Relaxed point defects in MgAl2GeN4 (I-42m)

Each is one defect in a periodic cell, named by the atoms that it adds and removes. Nearby atoms may have rearranged, and its site needn't be the most stable one. Unless it was free, the lattice is the bulk crystal's, which may come from another functional.

One interstitial S atom (Al20Ge10Mg10N40S, charge +1, atomic moments summing to 0.7 μB), loosely relaxed in r2SCAN:
81
Lattice="-4.5015 0 8.7155 -9.0029 4.5015 0 -6.7522 -6.7522 -4.3577" pbc="T T T"
Mg -15.717 -2.234 -4.296
N -7.993 -5.544 -3.208
N -10.079 -3.463 -3.182
N -12.071 -1.178 -2.734
Al -6.934 -4.302 -2.323
Al -13.339 -2.525 -2.288
Al -11.229 -4.563 -2.139
Al -9.067 -2.214 -2.143
Al -11.078 0.138 -1.996
N -10.19 -5.725 -1.098
N -12.274 -3.428 -1.063
N -7.866 -3.259 -1.116
N -5.724 -1.22 -1.142
S -14.649 -1.15 -1.101
N -7.827 1.167 -1.149
N -12.281 1.276 -1.113
N -10.141 -1.167 -1.014
Mg -9.036 -4.492 0.047
Ge -11.268 -2.249 0.017
Ge -6.775 -2.232 0.025
Mg -4.527 -0.033 0.023
Ge -6.772 2.177 0.004
Mg -8.973 0.032 0.091
Ge -11.236 2.32 0.051
Ge -15.934 -2.392 0.195
Mg -13.323 0.207 0.226
N -14.755 -3.354 1.231
N -10.236 -3.286 1.175
N -5.735 -3.262 1.2
N -16.873 -1.198 1.237
N -12.31 -1.217 1.2
N -7.791 -1.176 1.181
N -3.317 -1.184 1.196
N -10.242 1.205 1.182
N -5.698 1.175 1.176
N -7.843 3.171 1.175
Al -11.374 -4.48 2.114
Al -18.086 -2.251 2.238
Al -13.551 -2.237 2.195
Al -9.029 -2.201 2.152
Al -4.529 -2.214 2.233
Al -15.784 0.022 2.202
Al -11.259 0 2.215
Al -6.756 0.002 2.225
Al -2.266 0.004 2.218
Al -9.038 2.204 2.228
N -10.226 -5.522 3.096
N -17.004 -3.499 3.213
N -12.523 -3.446 3.212
N -7.984 -3.392 3.177
N -14.597 -1.028 3.225
N -10.066 -1.039 3.215
N -12.49 1.04 3.21
N -7.983 1.029 3.242
N -5.569 -1.043 3.252
N -10.098 3.415 3.252
Ge -9.223 -4.365 4.128
Ge -13.561 -4.515 4.349
Mg -15.734 -2.312 4.295
Mg -11.329 -2.188 4.3
Mg -6.778 -2.247 4.38
Ge -13.539 0.013 4.377
Ge -9.018 -0.023 4.386
Ge -4.524 0.001 4.394
Mg -11.313 2.21 4.392
Mg -6.813 2.218 4.393
N -17.499 -1.303 4.992
N -10.106 -3.378 5.45
N -12.506 -1.057 5.513
N -7.967 -1.063 5.531
N -10.093 1.014 5.518
N -5.625 1.029 5.497
N -14.535 1.106 5.526
N -12.467 3.451 5.526
Al -9.015 -2.246 6.541
Al -11.29 -0.034 6.545
Al -6.765 -0.018 6.56
Al -9.056 2.175 6.58
Al -13.493 2.28 6.569
N -5.68 -1.171 7.61
N -7.84 1.158 7.589

One interstitial S atom (Al20Ge10Mg10N40S, charge +3, atomic moments summing to 0.7 μB), loosely relaxed in r2SCAN:
81
Lattice="-4.5015 0 8.7155 -9.0029 4.5015 0 -6.7522 -6.7522 -4.3577" pbc="T T T"
N -7.925 -5.521 -3.208
N -10.035 -3.456 -3.199
N -12.45 -1.052 -3.126
Al -11.129 0.033 -2.273
Al -11.239 -4.52 -2.199
Al -6.736 -4.497 -2.165
Al -13.531 -2.366 -2.245
Al -8.98 -2.268 -2.198
N -12.188 1.243 -1.26
N -12.293 -3.321 -1.163
N -14.714 -1.258 -1.185
N -10.172 -1.197 -1.169
N -10.185 -5.685 -1.147
N -7.778 -3.291 -1.124
N -5.681 -1.192 -1.141
Mg -13.037 -0.426 -0.616
Ge -11.144 -2.359 -0.055
Mg -4.486 0.062 -0.05
Mg -13.498 -4.499 0.016
Mg -8.967 -4.516 -0.003
Ge -15.742 -2.252 0.013
Ge -6.804 -2.158 -0.04
Mg -8.983 0.025 -0.022
Ge -6.755 2.228 -0.033
Ge -11.233 2.275 -0.025
N -14.704 -3.305 1.143
N -3.269 -1.115 1.118
N -10.197 1.213 1.132
N -5.7 1.202 1.132
N -7.822 3.262 1.101
N -10.143 -3.321 1.167
N -12.195 -1.327 1.165
N -16.8 -1.199 1.158
N -7.803 -1.176 1.175
S -13.477 0.556 1.399
N -5.872 -3.093 1.472
Al -11.069 -0.094 2.097
Al -11.226 -4.485 2.228
Al -18.006 -2.251 2.196
Al -13.5 -2.327 2.189
Al -8.972 -2.26 2.215
Al -6.787 0.085 2.19
Al -2.205 0.061 2.177
Al -9.01 2.269 2.172
Al -4.506 -1.814 2.256
Al -15.908 -0.062 2.32
N -12.668 0.924 2.868
N -10.029 -5.551 3.239
N -16.961 -3.456 3.202
N -12.425 -3.437 3.237
N -14.595 -1.107 3.215
N -10.014 -1.056 3.239
N -7.977 1.097 3.216
N -10.056 3.47 3.198
N -7.986 -3.444 3.305
N -5.61 -0.888 3.309
Mg -11.256 -6.741 4.355
Ge -13.485 -4.493 4.359
Ge -9.028 -4.508 4.429
Mg -15.788 -2.31 4.404
Mg -11.215 -2.265 4.371
Mg -6.759 -2.2 4.374
Ge -13.559 -0.098 4.37
Ge -8.976 0.027 4.373
Ge -4.486 0.108 4.424
Mg -11.191 2.324 4.388
N -14.483 1.086 5.424
N -12.428 -1.051 5.475
N -7.944 -1.006 5.523
N -10.073 1.061 5.485
N -12.446 3.465 5.479
N -10.045 -3.441 5.56
N -5.533 1.113 5.559
Al -8.974 -2.229 6.527
Al -11.245 0.014 6.519
Al -6.735 0.032 6.547
Al -13.481 2.279 6.527
Al -8.999 2.261 6.536
N -12.303 1.192 7.531
N -5.681 -1.183 7.554
N -7.786 1.236 7.555

One interstitial Fe atom (Al20FeGe10Mg10N40, charge +2, atomic moments summing to 3.6 μB), relaxed in r2SCAN:
81
Lattice="-4.5015 0 8.7155 -9.0029 4.5015 0 -6.7522 -6.7522 -4.3577" pbc="T T T"
N -7.962 -5.552 -3.218
N -10.054 -3.445 -3.207
Al -11.259 0 -2.351
Al -11.246 -4.526 -2.204
Al -6.771 -4.512 -2.192
Al -13.515 -2.26 -2.195
Al -8.976 -2.275 -2.196
N -12.321 -3.339 -1.178
N -14.739 -1.235 -1.18
N -10.2 -5.687 -1.143
N -7.798 -3.304 -1.141
N -10.195 -1.214 -1.138
N -5.708 -1.201 -1.146
N -12.313 1.21 -1.134
Mg -8.98 -4.521 0.006
Ge -11.252 -2.438 -0.001
Ge -15.772 -2.273 -0.001
Ge -6.75 -2.252 0.008
Mg -13.728 -0.012 0.001
Fe -11.254 -0.004 0.002
Mg -8.779 0.008 -0.006
Mg -4.52 0.021 -0.015
Ge -6.733 2.268 -0.015
Ge -11.255 2.434 -0.001
N -14.701 -3.306 1.138
N -12.309 -1.217 1.139
N -10.196 1.209 1.134
N -5.708 1.199 1.137
N -7.802 3.291 1.137
N -10.183 -3.338 1.178
N -5.72 -3.285 1.186
N -16.793 -1.206 1.153
N -7.781 -1.218 1.182
N -3.322 -1.161 1.169
Al -11.263 -4.528 2.199
Al -13.531 -2.277 2.196
Al -8.993 -2.257 2.197
Al -18.003 -2.246 2.18
Al -4.507 -2.24 2.197
Al -15.771 -0.002 2.201
Al -6.729 0.002 2.191
Al -2.25 0.027 2.197
Al -8.976 2.266 2.195
Al -11.246 -0.001 2.355
N -10.054 -5.556 3.211
N -7.956 -3.454 3.226
N -16.946 -3.447 3.194
N -12.452 -3.448 3.206
N -10.042 -1.075 3.245
N -14.547 -1.046 3.207
N -5.538 -1.037 3.216
N -7.958 1.036 3.198
N -12.456 1.07 3.237
N -10.066 3.438 3.197
Ge -9.02 -4.503 4.347
Mg -15.751 -2.269 4.335
Mg -6.75 -2.226 4.337
Mg -11.238 -6.737 4.366
Ge -13.51 -4.501 4.352
Mg -11.257 -2.276 4.381
Ge -13.502 -0.004 4.36
Ge -8.984 -0.002 4.374
Ge -4.494 0.015 4.361
Mg -6.77 2.231 4.352
Mg -11.251 2.274 4.386
N -10.05 -3.466 5.524
N -16.966 -1.073 5.479
N -7.942 -1.058 5.521
N -12.454 -1.048 5.512
N -10.041 1.05 5.496
N -14.548 1.071 5.484
N -5.554 1.063 5.498
N -12.453 3.47 5.509
Al -9.03 -2.234 6.521
Al -11.234 0.007 6.515
Al -6.754 0.031 6.518
Al -13.491 2.267 6.52
Al -9.001 2.251 6.531
N -5.685 -1.162 7.542
N -12.273 1.228 7.527
N -7.805 1.206 7.562

One interstitial Fe atom (Al20FeGe10Mg10N40, charge +4, atomic moments summing to 3.7 μB), loosely relaxed in r2SCAN:
81
Lattice="-4.5015 0 8.7155 -9.0029 4.5015 0 -6.7522 -6.7522 -4.3577" pbc="T T T"
N -7.97 -5.543 -3.211
N -10.062 -3.439 -3.205
Al -11.263 -4.512 -2.192
Al -6.793 -4.508 -2.2
Al -13.528 -2.277 -2.216
Al -9.014 -2.274 -2.164
Al -11.246 0.024 -2.188
N -10.221 -5.695 -1.155
N -12.329 -3.292 -1.151
N -14.764 -1.25 -1.205
N -12.256 1.268 -1.199
N -7.814 -3.312 -1.128
N -10.208 -1.177 -1.144
N -5.688 -1.195 -1.138
Mg -13.517 0.013 -0.421
Ge -11.224 -2.289 -0.072
Ge -6.789 -2.207 -0.051
Mg -9.04 -4.51 -0.012
Ge -15.782 -2.267 -0.02
Mg -8.975 0.02 -0.022
Mg -4.496 0.04 -0.019
Ge -11.233 2.289 -0.018
Ge -6.759 2.257 -0.017
N -14.735 -3.327 1.122
N -16.851 -1.223 1.127
N -7.791 -1.213 1.148
N -3.283 -1.157 1.125
N -10.177 1.23 1.118
N -5.714 1.214 1.139
N -7.806 3.301 1.124
N -10.241 -3.259 1.158
N -5.683 -3.323 1.156
N -12.351 -1.157 1.178
Fe -13.519 0.006 2.002
Al -11.252 -4.518 2.191
Al -13.521 -2.472 2.187
Al -18.036 -2.268 2.185
Al -9.002 -2.236 2.181
Al -4.487 -2.019 2.184
Al -15.984 -0.023 2.192
Al -11.04 0.026 2.183
Al -6.77 0.031 2.167
Al -2.242 0.023 2.183
Al -8.993 2.28 2.167
N -10.045 -5.541 3.214
N -12.431 -3.475 3.243
N -16.96 -3.445 3.192
N -7.99 -3.427 3.238
N -10.028 -1.063 3.233
N -14.552 -1.043 3.194
N -5.586 -1.005 3.223
N -12.465 1.048 3.189
N -7.973 1.06 3.186
N -10.075 3.444 3.199
Mg -6.765 2.224 4.332
Mg -11.259 -6.735 4.363
Ge -13.523 -4.517 4.373
Ge -9.034 -4.497 4.391
Mg -15.804 -2.286 4.39
Mg -11.235 -2.263 4.371
Mg -6.764 -2.219 4.361
Ge -8.979 0.02 4.367
Ge -4.513 0.034 4.371
Mg -11.23 2.288 4.39
Ge -13.492 0.001 4.543
N -12.431 -1.08 5.544
N -16.956 -1.032 5.525
N -7.941 -1.018 5.503
N -10.071 1.042 5.491
N -14.564 1.086 5.517
N -5.557 1.076 5.512
N -12.476 3.457 5.491
N -10.054 -3.446 5.554
Al -8.986 -2.2 6.509
Al -6.747 0.02 6.539
Al -9.031 2.235 6.53
Al -11.233 0.016 6.553
Al -13.501 2.29 6.558
N -12.3 1.21 7.544
N -5.692 -1.168 7.565
N -7.808 1.227 7.553

One interstitial Fe atom (Al20FeGe10Mg10N40, atomic moments summing to 1.9 μB), loosely relaxed in r2SCAN:
81
Lattice="-4.5015 0 8.7155 -9.0029 4.5015 0 -6.7522 -6.7522 -4.3577" pbc="T T T"
Mg -15.734 -2.227 -4.331
N -7.966 -5.548 -3.201
N -10.056 -3.451 -3.207
Al -11.268 -0.048 -2.35
Al -11.256 -4.499 -2.174
Al -6.768 -4.498 -2.189
Al -8.994 -2.258 -2.178
Al -13.499 -2.241 -2.185
N -12.524 1.034 -1.363
N -14.75 -1.23 -1.17
N -10.194 -1.224 -1.152
N -10.208 -5.67 -1.112
N -12.313 -3.3 -1.149
N -7.8 -3.301 -1.138
N -5.721 -1.194 -1.15
Fe -11.408 0.337 -0.122
Mg -13.488 -4.488 0.031
Mg -8.998 -4.487 0.028
Ge -15.771 -2.255 0.02
Ge -11.248 -2.295 0.007
Ge -6.763 -2.236 0.012
Mg -13.7 -0.032 0.033
Mg -8.932 0.025 0.006
Mg -4.509 0 -0.002
Ge -6.751 2.256 0.001
Ge -11.145 2.399 0.146
N -14.708 -3.297 1.161
N -10.2 -3.302 1.177
N -5.74 -3.278 1.19
N -16.809 -1.196 1.17
N -12.299 -1.21 1.168
N -7.801 -1.19 1.17
N -3.303 -1.123 1.213
N -5.701 1.203 1.151
N -7.79 3.305 1.159
N -10.066 1.194 1.302
Al -11.263 -4.508 2.188
Al -18.021 -2.257 2.183
Al -13.509 -2.249 2.184
Al -9.008 -2.235 2.195
Al -4.491 -2.249 2.184
Al -15.779 0.011 2.211
Al -6.741 0.01 2.198
Al -2.247 0.044 2.233
Al -11.235 0.028 2.267
Al -8.939 2.271 2.251
N -10.067 -5.556 3.197
N -16.964 -3.466 3.19
N -12.473 -3.457 3.202
N -7.97 -3.441 3.223
N -10.047 -1.053 3.243
N -14.554 -1.046 3.205
N -5.545 -1.044 3.214
N -12.455 1.066 3.233
N -10.061 3.457 3.238
N -7.905 1.055 3.263
Ge -9.031 -4.504 4.341
Mg -15.747 -2.29 4.311
Mg -11.282 -2.251 4.338
Ge -13.502 0.004 4.35
Ge -13.514 -4.507 4.359
Mg -6.762 -2.232 4.353
Ge -8.989 0.008 4.372
Ge -4.508 0.004 4.372
Mg -11.262 2.261 4.379
N -16.97 -1.117 5.41
N -10.116 -3.462 5.455
N -7.957 -1.051 5.523
N -12.46 -1.049 5.505
N -14.557 1.058 5.469
N -10.055 1.051 5.506
N -5.557 1.052 5.519
N -12.472 3.449 5.519
Al -9.068 -2.257 6.488
Al -11.259 0.009 6.529
Al -6.763 0.009 6.544
Al -9.009 2.244 6.534
Al -13.535 2.242 6.551
N -5.684 -1.143 7.586
N -12.299 1.214 7.554
N -7.815 1.201 7.569

One interstitial Fe atom (Al20FeGe10Mg10N40, charge -2), loosely relaxed in r2SCAN:
81
Lattice="-4.5015 0 8.7155 -9.0029 4.5015 0 -6.7522 -6.7522 -4.3577" pbc="T T T"
Mg -6.747 -6.743 -4.348
N -7.945 -5.551 -3.207
N -10.055 -3.491 -3.197
Al -11.256 -4.539 -2.19
Al -6.754 -4.485 -2.192
Al -13.515 -2.255 -2.173
Al -9.016 -2.276 -2.17
Al -11.28 -0.008 -2.141
N -10.202 -5.721 -1.161
N -12.308 -3.339 -1.187
N -7.82 -3.322 -1.165
N -14.706 -1.19 -1.174
N -10.223 -1.239 -1.167
N -5.677 -1.181 -1.171
N -12.327 1.217 -1.155
N -7.782 1.215 -1.15
Mg -9.001 -0.019 -0.073
Mg -9.01 -4.51 -0.029
Ge -11.267 -2.278 -0.019
Ge -15.74 -2.235 -0.007
Ge -6.751 -2.249 -0.044
Mg -13.515 0.01 -0.033
Mg -4.498 0.011 -0.034
Ge -6.752 2.247 -0.001
Ge -11.262 2.257 -0.009
N -14.695 -3.351 1.079
N -10.197 -3.324 1.134
N -5.738 -3.267 1.098
N -16.851 -1.206 1.096
N -12.282 -1.236 1.089
N -7.817 -1.198 1.112
N -3.297 -1.144 1.093
N -10.15 1.198 1.065
N -5.703 1.183 1.132
N -7.796 3.302 1.145
Al -11.242 -4.511 2.176
Al -13.524 -2.305 2.179
Al -9.002 -2.255 2.159
Al -17.991 -2.239 2.183
Al -4.479 -2.205 2.174
Al -15.796 -0.024 2.183
Al -11.199 0.025 2.166
Al -6.766 -0.015 2.155
Al -2.243 -0.013 2.167
Al -9.013 2.244 2.157
Fe -13.495 -0.009 2.476
N -14.8 -1.31 3.124
N -12.196 1.303 3.115
N -10.047 -5.556 3.216
N -16.965 -3.47 3.202
N -12.442 -3.49 3.204
N -7.983 -3.449 3.203
N -10.018 -1.054 3.192
N -5.561 -1.021 3.199
N -7.956 1.043 3.177
N -10.023 3.471 3.186
Mg -6.667 -2.338 4.317
Mg -11.339 -2.155 4.307
Ge -8.983 -0.012 4.346
Mg -6.746 2.222 4.32
Ge -13.498 -4.512 4.353
Ge -9.02 -4.479 4.363
Mg -15.806 -2.292 4.418
Ge -4.497 -0.01 4.356
Mg -11.194 2.303 4.4
Ge -13.509 0.012 4.504
N -10.088 -3.411 5.481
N -7.913 -1.071 5.475
N -16.99 -1.037 5.531
N -10.016 1.044 5.515
N -5.544 1.053 5.497
N -12.454 3.468 5.533
N -12.443 -1.058 5.656
N -14.572 1.07 5.671
Al -9.001 -2.239 6.51
Al -11.229 0.018 6.548
Al -6.743 -0.004 6.522
Al -8.983 2.265 6.525
Al -13.498 2.277 6.577
N -7.794 1.206 7.546
N -5.698 -1.164 7.58

One interstitial Fe atom (Al20FeGe10Mg10N40, charge -1, atomic moments summing to 1.1 μB), loosely relaxed in r2SCAN:
81
Lattice="-4.5015 0 8.7155 -9.0029 4.5015 0 -6.7522 -6.7522 -4.3577" pbc="T T T"
Mg -15.757 -2.251 -4.338
N -7.956 -5.551 -3.197
N -10.052 -3.47 -3.215
Al -11.273 -0.057 -2.335
Al -11.257 -4.495 -2.165
Al -6.756 -4.5 -2.186
Al -8.983 -2.271 -2.199
Al -13.493 -2.232 -2.175
N -12.451 1.06 -1.417
N -14.729 -1.208 -1.151
N -10.167 -1.247 -1.222
N -5.718 -1.199 -1.155
N -10.209 -5.666 -1.097
N -12.308 -3.291 -1.142
N -7.795 -3.309 -1.143
Fe -11.346 0.27 -0.068
Mg -13.481 -4.478 0.038
Mg -9.001 -4.475 0.033
Ge -15.762 -2.242 0.021
Ge -11.247 -2.24 -0.001
Ge -6.765 -2.237 0.008
Mg -13.623 0.025 0.019
Mg -8.946 0.005 -0.012
Mg -4.522 0.009 -0.005
Ge -6.761 2.258 0.007
Ge -11.257 2.335 0.156
N -14.715 -3.297 1.165
N -10.205 -3.285 1.169
N -5.743 -3.279 1.181
N -16.814 -1.194 1.173
N -12.326 -1.219 1.198
N -7.798 -1.188 1.167
N -3.33 -1.077 1.225
N -5.706 1.209 1.156
N -7.789 3.318 1.163
N -10.039 1.19 1.298
Al -11.264 -4.499 2.18
Al -18.026 -2.254 2.188
Al -4.477 -2.259 2.17
Al -13.516 -2.247 2.188
Al -9.014 -2.224 2.19
Al -15.775 0.012 2.207
Al -11.244 0.048 2.247
Al -6.745 0.011 2.2
Al -2.249 0.051 2.235
Al -8.944 2.271 2.24
N -10.077 -5.556 3.199
N -16.967 -3.465 3.193
N -12.477 -3.464 3.203
N -7.973 -3.441 3.218
N -5.548 -1.051 3.214
N -14.561 -1.046 3.216
N -10.05 -1.043 3.239
N -10.057 3.467 3.242
N -12.453 1.075 3.251
N -7.898 1.067 3.269
Ge -9.03 -4.506 4.345
Mg -15.746 -2.293 4.322
Mg -11.275 -2.25 4.322
Ge -13.512 -4.523 4.356
Mg -6.764 -2.243 4.361
Ge -13.497 0.006 4.355
Ge -8.991 0.015 4.365
Ge -4.513 -0.002 4.375
Mg -11.265 2.269 4.385
N -16.976 -1.126 5.406
N -10.119 -3.46 5.452
N -12.445 -1.057 5.491
N -7.959 -1.042 5.508
N -5.56 1.048 5.526
N -14.554 1.051 5.469
N -10.057 1.054 5.506
N -12.483 3.446 5.535
Al -9.043 -2.265 6.483
Al -11.259 0.003 6.524
Al -9.013 2.244 6.534
Al -6.766 -0.008 6.551
Al -13.56 2.232 6.572
N -5.729 -1.178 7.61
N -12.295 1.21 7.554
N -7.82 1.197 7.562

One interstitial Fe atom (Al20FeGe10Mg10N40, charge +1, atomic moments summing to 2.7 μB), loosely relaxed in r2SCAN:
81
Lattice="-4.5015 0 8.7155 -9.0029 4.5015 0 -6.7522 -6.7522 -4.3577" pbc="T T T"
Mg -15.741 -2.244 -4.351
N -7.956 -5.56 -3.214
N -10.051 -3.459 -3.213
Al -11.257 0 -2.326
Al -11.248 -4.519 -2.195
Al -6.762 -4.512 -2.191
Al -13.505 -2.253 -2.188
Al -8.977 -2.274 -2.201
N -12.316 -3.328 -1.168
N -14.725 -1.223 -1.169
N -10.175 -1.238 -1.188
N -5.714 -1.198 -1.151
N -12.332 1.236 -1.184
N -10.2 -5.693 -1.143
N -7.793 -3.31 -1.147
Mg -8.985 -4.514 0.002
Ge -11.249 -2.376 -0.002
Ge -15.763 -2.262 0.006
Ge -6.753 -2.251 0.003
Mg -13.662 -0.005 0.004
Fe -11.261 -0.001 0.001
Mg -8.851 0.006 -0.005
Mg -4.517 0.01 -0.012
Ge -6.74 2.262 -0.009
Ge -11.254 2.377 0.001
N -14.708 -3.309 1.148
N -5.705 1.198 1.14
N -7.794 3.3 1.144
N -10.183 -3.328 1.168
N -5.717 -3.288 1.177
N -16.797 -1.202 1.155
N -12.324 -1.241 1.19
N -7.786 -1.21 1.171
N -3.319 -1.171 1.164
N -10.175 1.236 1.183
Al -11.259 -4.519 2.19
Al -13.529 -2.274 2.201
Al -8.997 -2.25 2.19
Al -18.003 -2.248 2.18
Al -4.504 -2.244 2.19
Al -15.766 -0.001 2.197
Al -6.737 0.004 2.189
Al -2.249 0.015 2.194
Al -8.976 2.269 2.198
Al -11.246 0.003 2.328
N -10.056 -5.557 3.207
N -16.95 -3.45 3.198
N -12.456 -3.461 3.209
N -7.956 -3.45 3.219
N -14.559 -1.05 3.217
N -10.037 -1.066 3.243
N -5.543 -1.04 3.212
N -7.945 1.047 3.211
N -12.458 1.07 3.237
N -10.059 3.449 3.211
Ge -9.02 -4.5 4.345
Mg -15.753 -2.272 4.346
Mg -6.753 -2.23 4.342
Ge -13.508 -4.513 4.354
Mg -11.258 -2.272 4.362
Ge -13.504 -0.005 4.358
Ge -8.984 0.005 4.37
Ge -4.497 0.008 4.361
Mg -6.76 2.244 4.363
Mg -11.25 2.27 4.379
N -10.06 -3.461 5.507
N -16.967 -1.067 5.474
N -12.447 -1.052 5.498
N -7.945 -1.05 5.513
N -14.547 1.07 5.481
N -10.048 1.051 5.499
N -5.552 1.057 5.502
N -12.453 3.464 5.51
Al -9.03 -2.235 6.515
Al -11.245 0.005 6.518
Al -6.752 0.017 6.524
Al -9.004 2.246 6.535
Al -13.498 2.26 6.526
N -12.283 1.22 7.538
N -5.686 -1.172 7.552
N -7.806 1.196 7.562

One interstitial Fe atom (Al20FeGe10Mg10N40, charge +3, atomic moments summing to 4.5 μB), loosely relaxed in r2SCAN:
81
Lattice="-4.5015 0 8.7155 -9.0029 4.5015 0 -6.7522 -6.7522 -4.3577" pbc="T T T"
N -7.969 -5.548 -3.216
N -10.061 -3.44 -3.208
Al -11.267 -4.507 -2.19
Al -6.795 -4.508 -2.203
Al -13.522 -2.277 -2.212
Al -9.017 -2.276 -2.161
Al -11.246 0.016 -2.182
N -10.22 -5.697 -1.16
N -12.321 -3.293 -1.154
N -14.764 -1.249 -1.208
N -12.259 1.265 -1.2
N -7.812 -3.314 -1.133
N -10.204 -1.184 -1.146
N -5.689 -1.197 -1.138
Mg -13.529 0.022 -0.404
Ge -11.233 -2.279 -0.052
Mg -9.043 -4.506 -0.013
Ge -15.784 -2.265 -0.021
Ge -6.789 -2.213 -0.047
Mg -8.975 0.015 -0.022
Mg -4.498 0.039 -0.018
Ge -11.235 2.289 -0.019
Ge -6.757 2.256 -0.014
N -14.737 -3.328 1.118
N -5.692 -3.317 1.15
N -16.848 -1.22 1.128
N -12.333 -1.174 1.142
N -3.286 -1.163 1.125
N -10.176 1.229 1.115
N -5.711 1.208 1.138
N -7.804 3.303 1.123
N -10.226 -3.273 1.154
N -7.791 -1.214 1.152
Fe -13.513 0.002 2.004
Al -11.246 -4.51 2.187
Al -13.521 -2.466 2.18
Al -18.036 -2.264 2.185
Al -9.008 -2.243 2.18
Al -4.5 -2.026 2.182
Al -15.978 -0.012 2.189
Al -11.046 0.022 2.176
Al -6.77 0.033 2.168
Al -2.247 0.024 2.18
Al -8.992 2.281 2.164
N -10.046 -5.541 3.215
N -12.433 -3.473 3.241
N -16.96 -3.444 3.194
N -7.989 -3.425 3.245
N -10.029 -1.061 3.233
N -14.557 -1.046 3.206
N -5.586 -1.003 3.227
N -12.461 1.05 3.198
N -7.974 1.062 3.187
N -10.076 3.443 3.195
Mg -6.761 2.231 4.33
Mg -11.257 -6.735 4.36
Ge -13.524 -4.516 4.371
Ge -9.034 -4.499 4.392
Mg -15.8 -2.28 4.389
Mg -11.238 -2.262 4.371
Mg -6.763 -2.219 4.367
Ge -8.98 0.023 4.367
Ge -4.51 0.039 4.374
Mg -11.236 2.287 4.387
Ge -13.494 0.001 4.543
N -12.431 -1.078 5.547
N -16.956 -1.034 5.525
N -7.941 -1.018 5.505
N -10.07 1.044 5.493
N -14.563 1.086 5.524
N -5.555 1.08 5.511
N -12.472 3.457 5.492
N -10.056 -3.445 5.55
Al -8.989 -2.201 6.509
Al -6.746 0.028 6.539
Al -9.029 2.239 6.532
Al -11.232 0.016 6.556
Al -13.498 2.292 6.56
N -12.301 1.208 7.547
N -5.695 -1.167 7.564
N -7.81 1.224 7.553
